Relaxed surfaces of BPd2 (Pa-3)

Miller indices refer to the conventional cell with roughly a = 5.3 Å. A slab's termination, or an adsorbate's site, needn't be the most stable one. Unless it was free, the lattice is the bulk crystal's, which may come from another functional.

A (100) slab with H added as an adsorbate (8 B, 1 H and 16 Pd atoms), relaxed in RPBE with the first 17 atoms held:
25
Lattice="5.3477 0 0 0 5.3477 0 0 0 24.9755" pbc="T T F"
Pd 4.357 2.205 6.814
B 2.588 3.218 6.841
Pd 3.686 4.926 6.788
Pd 1.654 1.589 7.674
Pd 0.977 4.25 7.664
B 0.018 2.576 8.629
B 2.679 5.298 8.585
Pd 3.458 3.386 9.347
Pd 4.594 0.69 9.361
Pd 1.887 0.847 10.427
Pd 0.811 3.511 10.445
B 2.69 2.675 11.227
B 0.016 5.347 11.249
Pd 4.561 1.827 12.049
Pd 3.485 4.51 12.031
Pd 1.92 1.984 13.115
Pd 0.784 4.636 13.129
B 2.686 0.076 13.884
B 5.335 2.727 13.896
Pd 4.34 1.07 14.804
Pd 3.677 3.784 14.853
Pd 1.642 0.532 15.641
Pd 0.977 3.197 15.639
B 5.12 4.893 16.115
H 5.083 4.96 17.338

A (100) slab with H added as an adsorbate (8 B, 1 H and 16 Pd atoms), relaxed in RPBE with the first 17 atoms held:
25
Lattice="5.3477 0 0 0 5.3477 0 0 0 24.9755" pbc="T T F"
Pd 4.357 2.205 6.814
B 2.588 3.218 6.841
Pd 3.686 4.926 6.788
Pd 1.654 1.589 7.674
Pd 0.977 4.25 7.664
B 0.018 2.576 8.629
B 2.679 5.298 8.585
Pd 3.458 3.386 9.347
Pd 4.594 0.69 9.361
Pd 1.887 0.847 10.427
Pd 0.811 3.511 10.445
B 2.69 2.675 11.227
B 0.016 5.347 11.249
Pd 4.561 1.827 12.049
Pd 3.485 4.51 12.031
Pd 1.92 1.984 13.115
Pd 0.784 4.636 13.129
B 2.714 0.115 13.822
B 0.016 2.727 13.876
Pd 4.374 1.078 14.795
Pd 3.654 3.763 14.833
B 5.273 4.785 15.638
Pd 1.728 0.382 15.702
Pd 0.987 3.047 15.753
H 2.441 4.075 16.253

A (100) slab with H added as an adsorbate (8 B, 1 H and 16 Pd atoms), relaxed in RPBE with the first 17 atoms held:
25
Lattice="5.3477 0 0 0 5.3477 0 0 0 24.9755" pbc="T T F"
Pd 4.357 2.205 6.814
B 2.588 3.218 6.841
Pd 3.686 4.926 6.788
Pd 1.654 1.589 7.674
Pd 0.977 4.25 7.664
B 0.018 2.576 8.629
B 2.679 5.298 8.585
Pd 3.458 3.386 9.347
Pd 4.594 0.69 9.361
Pd 1.887 0.847 10.427
Pd 0.811 3.511 10.445
B 2.69 2.675 11.227
B 0.016 5.347 11.249
Pd 4.561 1.827 12.049
Pd 3.485 4.51 12.031
Pd 1.92 1.984 13.115
Pd 0.784 4.636 13.129
B 2.696 0.06 13.839
B 0.014 2.718 13.865
Pd 4.321 1.099 14.831
Pd 3.69 3.768 14.87
Pd 1.718 0.508 15.671
H 2.873 2.27 15.728
Pd 1.047 3.125 15.68
B 5.297 4.843 15.657

A (100) slab with S added as an adsorbate (8 B, 16 Pd and 1 S atoms), relaxed in RPBE with the first 17 atoms held:
25
Lattice="5.3477 0 0 0 5.3477 0 0 0 24.9755" pbc="T T F"
Pd 4.357 2.205 6.814
B 2.588 3.218 6.841
Pd 3.686 4.926 6.788
Pd 1.654 1.589 7.674
Pd 0.977 4.25 7.664
B 0.018 2.576 8.629
B 2.679 5.298 8.585
Pd 3.458 3.386 9.347
Pd 4.594 0.69 9.361
Pd 1.887 0.847 10.427
Pd 0.811 3.511 10.445
B 2.69 2.675 11.227
B 0.016 5.347 11.249
Pd 4.561 1.827 12.049
Pd 3.485 4.51 12.031
Pd 1.92 1.984 13.115
Pd 0.784 4.636 13.129
B 2.699 0.082 13.862
B 0.007 2.726 13.876
Pd 4.358 1.053 14.779
Pd 3.682 3.761 14.818
Pd 1.694 0.442 15.657
Pd 0.993 3.079 15.671
B 5.014 4.883 16.097
S 0.537 4.646 17.607

A (100) slab with S added as an adsorbate (8 B, 16 Pd and 1 S atoms), relaxed in RPBE with the first 17 atoms held:
25
Lattice="5.3477 0 0 0 5.3477 0 0 0 24.9755" pbc="T T F"
Pd 4.357 2.205 6.814
B 2.588 3.218 6.841
Pd 3.686 4.926 6.788
Pd 1.654 1.589 7.674
Pd 0.977 4.25 7.664
B 0.018 2.576 8.629
B 2.679 5.298 8.585
Pd 3.458 3.386 9.347
Pd 4.594 0.69 9.361
Pd 1.887 0.847 10.427
Pd 0.811 3.511 10.445
B 2.69 2.675 11.227
B 0.016 5.347 11.249
Pd 4.561 1.827 12.049
Pd 3.485 4.51 12.031
Pd 1.92 1.984 13.115
Pd 0.784 4.636 13.129
B 2.706 0.085 13.827
B 0.014 2.735 13.877
Pd 4.329 1.078 14.783
Pd 3.666 3.763 14.815
Pd 1.706 0.327 15.653
Pd 0.896 3.003 15.744
B 5.129 4.751 16.092
S 5.145 0.782 17.241

A (100) slab (8 B and 16 Pd atoms), relaxed in RPBE with the first 17 atoms held:
24
Lattice="5.3477 0 0 0 5.3477 0 0 0 24.9755" pbc="T T F"
Pd 4.357 2.205 6.814
B 2.588 3.218 6.841
Pd 3.686 4.926 6.788
Pd 1.654 1.589 7.674
Pd 0.977 4.25 7.664
B 0.018 2.576 8.629
B 2.679 5.298 8.585
Pd 3.458 3.386 9.347
Pd 4.594 0.69 9.361
Pd 1.887 0.847 10.427
Pd 0.811 3.511 10.445
B 2.69 2.675 11.227
B 0.016 5.347 11.249
Pd 4.561 1.827 12.049
Pd 3.485 4.51 12.031
Pd 1.92 1.984 13.115
Pd 0.784 4.636 13.129
B 2.691 0.095 13.847
B 0.007 2.721 13.893
Pd 4.325 1.086 14.802
Pd 3.649 3.772 14.811
B 5.259 4.805 15.636
Pd 1.681 0.468 15.66
Pd 1.009 3.096 15.689
